Relaxed structures: Ru(0001) on GeO2(101) (rutile structure)

The metal film is strained to fit the substrate, and the learned potential PET-MAD placed it. DFT then relaxed the substrate's upper half and the film's two nearest planes, with the rest of the film rigid.

The interface (32 Ge, 64 O and 60 Ru atoms), relaxed in r2SCAN+rVV10:
156
Lattice="-5.2505 4.3976 0 -10.5011 -8.7952 0 0 0 28.1408" pbc="T T F"
O -9.733 -5.85 5.5
O -12.358 -5.141 5.5
O -7.107 -5.141 5.5
O -9.733 -1.453 5.5
O -4.482 -1.453 5.5
O -7.107 -0.744 5.5
O -1.857 -0.744 5.5
O -4.482 2.945 5.5
Ge -11.21 -6.256 6.359
Ge -13.835 -4.736 6.359
Ge -8.585 -4.736 6.359
Ge -11.21 -1.858 6.359
Ge -5.96 -1.858 6.359
Ge -8.585 -0.338 6.359
Ge -3.334 -0.338 6.359
Ge -5.96 2.539 6.359
O -9.86 -8.004 7.022
O -9.86 -3.606 7.022
O -4.609 -3.606 7.022
O -12.485 -2.987 7.022
O -7.234 -2.987 7.022
O -4.609 0.791 7.022
O -7.234 1.41 7.022
O -1.984 1.41 7.022
O -11.09 -5.695 8.082
O -13.715 -5.298 8.081
O -8.464 -5.298 8.081
O -11.09 -1.297 8.082
O -5.839 -1.297 8.082
O -8.464 -0.901 8.081
O -3.214 -0.901 8.081
O -5.839 3.101 8.082
Ge -12.573 -6.653 8.756
Ge -15.198 -4.34 8.756
Ge -9.948 -4.34 8.756
Ge -12.573 -2.256 8.756
Ge -7.322 -2.256 8.756
Ge -9.948 0.057 8.756
Ge -4.697 0.057 8.756
Ge -7.322 2.142 8.756
O -11.452 -7.941 9.501
O -11.452 -3.543 9.501
O -6.201 -3.543 9.501
O -14.077 -3.053 9.501
O -8.826 -3.053 9.501
O -6.201 0.854 9.501
O -8.826 1.344 9.501
O -3.576 1.344 9.501
O -12.618 -5.755 10.432
O -7.364 -5.755 10.425
O -10.001 -5.221 10.436
O -7.403 -1.366 10.438
O -10.011 -0.836 10.444
O -4.77 -0.842 10.439
O -4.776 3.545 10.424
O -2.145 -1.364 10.459
Ge -8.858 -6.573 11.136
Ge -1.049 -0.006 11.143
Ge -11.504 -4.378 11.186
Ge -6.237 -4.376 11.187
Ge -8.912 -2.187 11.181
Ge -3.664 -2.214 11.224
Ge -6.303 -0.05 11.188
Ge -3.606 2.215 11.157
O -10.386 -7.436 11.81
O -7.807 -3.584 11.84
O -13.021 -3.54 11.893
O -5.181 -3.026 11.936
O -5.112 1.317 11.89
O -10.401 -3.044 11.952
O -7.765 0.843 11.974
O -2.507 0.867 11.966
O -8.952 -5.75 12.832
O -3.731 3.097 12.787
O -6.371 -5.268 12.86
O -11.564 -5.213 12.854
O -8.94 -1.413 12.869
O -3.701 -1.332 12.875
O -6.306 -0.832 12.873
O -1.034 -0.77 12.872
Ge -10.477 -6.626 13.428
Ge -5.296 2.23 13.417
Ge -7.901 -4.362 13.504
Ge -13.149 -4.388 13.582
Ge -10.516 -2.144 13.651
Ge -5.252 -2.15 13.748
Ge -7.862 -0.106 13.735
Ge -2.576 -0.066 13.683
O -11.857 -7.264 14.305
O -14.633 -3.506 14.251
O -6.896 -3.083 14.256
O -9.45 0.77 14.278
O -9.417 -3.827 14.424
O -12.044 -3.061 14.369
O -6.68 1.531 14.383
O -4.188 1.586 14.719
Ru -9.7 -2.396 16.07
Ru -13.943 -5.875 16.172
Ru -9.381 -5.011 16.195
Ru -11.868 -4.158 16.23
Ru -12.213 -1.562 16.167
Ru -7.613 -0.668 16.247
Ru -10.028 0.249 16.238
Ru -3.103 0.173 16.192
Ru -5.599 1.086 16.176
Ru -11.552 -6.83 16.276
Ru -14.353 -3.282 16.292
Ru -7.221 -3.261 16.276
Ru -5.197 -1.516 16.252
Ru -8.016 1.97 16.266
Ru -5.9 3.794 16.296
Ru -10.563 -8 18.324
Ru -8.439 -6.245 18.285
Ru -10.896 -5.366 18.287
Ru -13.349 -4.493 18.305
Ru -6.357 -4.521 18.282
Ru -8.812 -3.626 18.329
Ru -11.229 -2.721 18.289
Ru -4.256 -2.736 18.312
Ru -9.161 -1.007 18.288
Ru -2.174 -0.979 18.284
Ru -4.605 -0.082 18.326
Ru -7.062 0.771 18.326
Ru -2.532 1.673 18.325
Ru -4.953 2.542 18.309
Ru -6.697 -1.857 18.35
Ru -11.498 -6.818 20.448
Ru -9.397 -5.059 20.448
Ru -11.848 -4.18 20.448
Ru -14.298 -3.3 20.448
Ru -7.297 -3.3 20.448
Ru -9.747 -2.421 20.448
Ru -12.198 -1.541 20.448
Ru -5.197 -1.541 20.448
Ru -7.647 -0.662 20.448
Ru -10.098 0.218 20.448
Ru -3.097 0.218 20.448
Ru -5.547 1.097 20.448
Ru -7.997 1.977 20.448
Ru -3.447 2.856 20.448
Ru -5.897 3.736 20.448
Ru -10.564 -7.991 22.576
Ru -8.464 -6.232 22.576
Ru -10.914 -5.353 22.576
Ru -13.364 -4.473 22.576
Ru -6.364 -4.473 22.576
Ru -8.814 -3.594 22.576
Ru -11.264 -2.714 22.576
Ru -4.264 -2.714 22.576
Ru -6.714 -1.835 22.576
Ru -9.164 -0.955 22.576
Ru -2.163 -0.955 22.576
Ru -4.614 -0.075 22.576
Ru -7.064 0.804 22.576
Ru -2.513 1.684 22.576
Ru -4.964 2.563 22.576

The substrate's slab alone (32 Ge and 64 O atoms), relaxed in r2SCAN+rVV10:
96
Lattice="-5.2505 4.3976 0 -10.5011 -8.7952 0 0 0 28.1408" pbc="T T F"
O -9.733 -5.85 5.5
O -12.358 -5.141 5.5
O -7.107 -5.141 5.5
O -9.733 -1.453 5.5
O -4.482 -1.453 5.5
O -7.107 -0.744 5.5
O -1.857 -0.744 5.5
O -4.482 2.945 5.5
Ge -11.21 -6.256 6.359
Ge -13.835 -4.736 6.359
Ge -8.585 -4.736 6.359
Ge -11.21 -1.858 6.359
Ge -5.96 -1.858 6.359
Ge -8.585 -0.338 6.359
Ge -3.334 -0.338 6.359
Ge -5.96 2.539 6.359
O -9.86 -8.004 7.022
O -9.86 -3.606 7.022
O -4.609 -3.606 7.022
O -12.485 -2.987 7.022
O -7.234 -2.987 7.022
O -4.609 0.791 7.022
O -7.234 1.41 7.022
O -1.984 1.41 7.022
O -11.09 -5.695 8.082
O -13.715 -5.298 8.081
O -8.464 -5.298 8.081
O -11.09 -1.297 8.082
O -5.839 -1.297 8.082
O -8.464 -0.901 8.081
O -3.214 -0.901 8.081
O -5.839 3.101 8.082
Ge -12.573 -6.653 8.756
Ge -15.198 -4.34 8.756
Ge -9.948 -4.34 8.756
Ge -12.573 -2.256 8.756
Ge -7.322 -2.256 8.756
Ge -9.948 0.057 8.756
Ge -4.697 0.057 8.756
Ge -7.322 2.142 8.756
O -11.452 -7.941 9.501
O -11.452 -3.543 9.501
O -6.201 -3.543 9.501
O -14.077 -3.053 9.501
O -8.826 -3.053 9.501
O -6.201 0.854 9.501
O -8.826 1.344 9.501
O -3.576 1.344 9.501
O -12.646 -5.742 10.435
O -7.395 -5.742 10.435
O -10.02 -5.252 10.435
O -7.395 -1.344 10.435
O -2.145 -1.344 10.435
O -10.02 -0.854 10.435
O -4.77 -0.854 10.435
O -4.77 3.543 10.435
Ge -8.899 -6.539 11.18
Ge -11.524 -4.455 11.18
Ge -6.273 -4.455 11.18
Ge -8.899 -2.141 11.18
Ge -3.648 -2.141 11.18
Ge -6.273 -0.058 11.18
Ge -1.023 -0.058 11.18
Ge -3.648 2.256 11.18
O -10.377 -7.502 11.856
O -13.003 -3.493 11.856
O -7.752 -3.493 11.856
O -10.377 -3.104 11.856
O -5.127 -3.104 11.856
O -7.752 0.905 11.856
O -2.502 0.905 11.856
O -5.127 1.294 11.856
O -8.983 -5.811 12.914
O -11.609 -5.182 12.914
O -6.358 -5.182 12.914
O -8.983 -1.414 12.914
O -3.733 -1.414 12.914
O -6.358 -0.784 12.914
O -1.108 -0.784 12.914
O -3.733 2.984 12.914
Ge -10.237 -6.951 13.579
Ge -12.862 -4.043 13.579
Ge -7.612 -4.043 13.579
Ge -10.237 -2.553 13.579
Ge -4.986 -2.553 13.579
Ge -7.612 0.354 13.579
Ge -2.361 0.354 13.579
Ge -4.986 1.845 13.579
O -11.713 -7.337 14.44
O -14.338 -3.657 14.44
O -9.087 -3.657 14.44
O -11.713 -2.939 14.44
O -6.462 -2.939 14.44
O -9.087 0.741 14.44
O -3.837 0.741 14.44
O -6.462 1.458 14.44

The strained film alone (60 Ru atoms), relaxed in r2SCAN+rVV10:
60
Lattice="-5.2505 4.3976 0 -10.5011 -8.7952 0 0 0 28.1408" pbc="T T F"
Ru -11.427 -7.291 16.779
Ru -9.326 -5.532 16.779
Ru -11.777 -4.653 16.779
Ru -14.227 -3.773 16.779
Ru -7.226 -3.773 16.779
Ru -9.677 -2.893 16.779
Ru -12.127 -2.014 16.779
Ru -5.126 -2.014 16.779
Ru -7.576 -1.134 16.779
Ru -10.027 -0.255 16.779
Ru -3.026 -0.255 16.779
Ru -5.476 0.625 16.779
Ru -7.926 1.504 16.779
Ru -3.376 2.384 16.779
Ru -5.826 3.263 16.779
Ru -10.487 -8.492 18.847
Ru -8.387 -6.733 18.847
Ru -10.837 -5.854 18.847
Ru -13.288 -4.974 18.847
Ru -6.287 -4.974 18.847
Ru -8.737 -4.095 18.847
Ru -11.187 -3.215 18.847
Ru -4.187 -3.215 18.847
Ru -6.637 -2.336 18.847
Ru -9.087 -1.456 18.847
Ru -2.087 -1.456 18.847
Ru -4.537 -0.577 18.847
Ru -6.987 0.303 18.847
Ru -2.437 1.182 18.847
Ru -4.887 2.062 18.847
Ru -11.43 -7.284 20.991
Ru -9.33 -5.525 20.991
Ru -11.78 -4.645 20.991
Ru -14.23 -3.766 20.991
Ru -7.229 -3.766 20.991
Ru -9.68 -2.886 20.991
Ru -12.13 -2.007 20.991
Ru -5.129 -2.007 20.991
Ru -7.579 -1.127 20.991
Ru -10.03 -0.247 20.991
Ru -3.029 -0.248 20.991
Ru -5.479 0.632 20.991
Ru -7.929 1.512 20.991
Ru -3.379 2.391 20.991
Ru -5.829 3.271 20.991
Ru -10.496 -8.456 23.119
Ru -8.396 -6.697 23.119
Ru -10.846 -5.818 23.119
Ru -13.297 -4.938 23.119
Ru -6.296 -4.938 23.119
Ru -8.746 -4.059 23.119
Ru -11.196 -3.179 23.119
Ru -4.196 -3.179 23.119
Ru -6.646 -2.3 23.119
Ru -9.096 -1.42 23.119
Ru -2.095 -1.42 23.119
Ru -4.546 -0.541 23.119
Ru -6.996 0.339 23.119
Ru -2.446 1.218 23.119
Ru -4.896 2.098 23.119
